Relaxed structures: NaAlP2Se3S3

In NaAlP2Se3S3, every Al atom was replaced by Ga or In. Each began in the structure of NaAlP2Se3S3, and the atoms and the lattice relaxed within its symmetry.

NaGaP2Se3S3 (P1), relaxed in rVV10 (our DFT code):
10
Lattice="3.1771 -5.5662 0.089 3.1582 5.5556 0.0188 -1.92 -0.0396 6.6416" pbc="T T T"
Na 3.129 5.499 0.162
P 3.141 -1.786 1.199
S 1.177 -2.087 1.715
S 3.918 0.034 1.763
Se 1.266 2.056 1.767
Se 0.368 0.021 4.87
Se 3.229 1.893 4.982
S 3.298 -2.056 5.063
P 1.316 -1.888 5.569
Ga 1.227 1.808 6.634

NaGaP2Se3S3 (P1), relaxed in r2SCAN+D3(BJ) (our DFT code):
10
Lattice="3.1311 -5.4646 0.0687 3.111 5.4533 0.0091 -1.9231 -0.0325 6.6278" pbc="T T T"
Na 3.086 5.405 0.122
P 3.096 -1.76 1.153
S 1.155 -2.053 1.666
S 3.862 0.04 1.702
Se 1.237 2.02 1.728
Se 0.349 0.034 4.898
Se 3.135 1.877 4.982
S 3.219 -2.04 5.066
P 1.262 -1.851 5.558
Ga 1.188 1.785 6.633

NaInP2Se3S3 (P1), relaxed in rVV10 (our DFT code):
10
Lattice="3.2458 -5.6847 0.0647 3.2014 5.6592 -0.0019 -2.0028 -0.0337 6.6837" pbc="T T T"
Na -0.03 -0.036 0.224
P 3.199 -1.841 1.182
S 1.23 -2.081 1.71
S 3.997 -0.042 1.772
Se 1.198 2.118 1.832
Se 0.215 -0.109 4.845
Se 3.419 1.883 4.919
S 3.28 -1.941 5.052
P 1.297 -1.928 5.577
In 1.201 1.84 6.597

NaInP2Se3S3 (P1), relaxed in r2SCAN+D3(BJ) (our DFT code):
10
Lattice="3.2016 -5.5918 0.0491 3.1612 5.5687 0.0023 -1.9883 -0.0222 6.6878" pbc="T T T"
Na -0.023 -0.033 0.147
P 3.158 -1.813 1.149
S 1.214 -2.026 1.681
S 3.969 -0.047 1.73
Se 1.154 2.073 1.797
Se 0.252 -0.072 4.892
Se 3.314 1.901 4.957
S 3.218 -1.958 5.076
P 1.263 -1.888 5.594
In 1.179 1.825 6.654

NaInP2Se3S3 (P1), held on the lattice of NaAlP2Se3S3, relaxed in HSE06+D3 (VASP):
10
Lattice="3.1185 -5.4196 0.0612 3.0991 5.4086 -0.0156 -1.9503 -0.0418 6.7856" pbc="T T T"
Na -0.021 -0.021 0.152
P 3.083 -1.757 1.15
S 1.16 -1.955 1.697
S 3.897 -0.014 1.736
Se 1.143 1.988 1.816
Se 0.202 -0.075 4.972
Se 3.24 1.793 5.02
S 3.156 -1.894 5.167
P 1.22 -1.852 5.699
In 1.15 1.758 6.737

NaInP2Se3S3 (P1), held on the lattice of NaAlP2Se3S3, relaxed in rVV10 (our DFT code):
10
Lattice="3.1637 -5.5076 0.0678 3.1377 5.4928 -0.0068 -1.9592 -0.0404 6.6693" pbc="T T T"
Na -0.027 -0.029 0.21
P 3.125 -1.783 1.189
S 1.164 -1.993 1.731
S 3.951 -0.007 1.787
Se 1.172 2.007 1.856
Se 0.156 -0.093 4.812
Se 3.353 1.774 4.882
S 3.234 -1.853 5.025
P 1.259 -1.874 5.561
In 1.177 1.784 6.582

NaInP2Se3S3 (P1), held on the lattice of NaAlP2Se3S3, relaxed in r2SCAN+D3(BJ) (our DFT code):
10
Lattice="3.1195 -5.4251 0.0528 3.0978 5.4127 -0.0061 -1.9479 -0.0312 6.6419" pbc="T T T"
Na -0.021 -0.027 0.139
P 3.085 -1.758 1.153
S 1.149 -1.94 1.7
S 3.924 -0.017 1.742
Se 1.128 1.966 1.815
Se 0.188 -0.06 4.829
Se 3.246 1.795 4.886
S 3.169 -1.873 5.016
P 1.222 -1.839 5.546
In 1.152 1.77 6.604
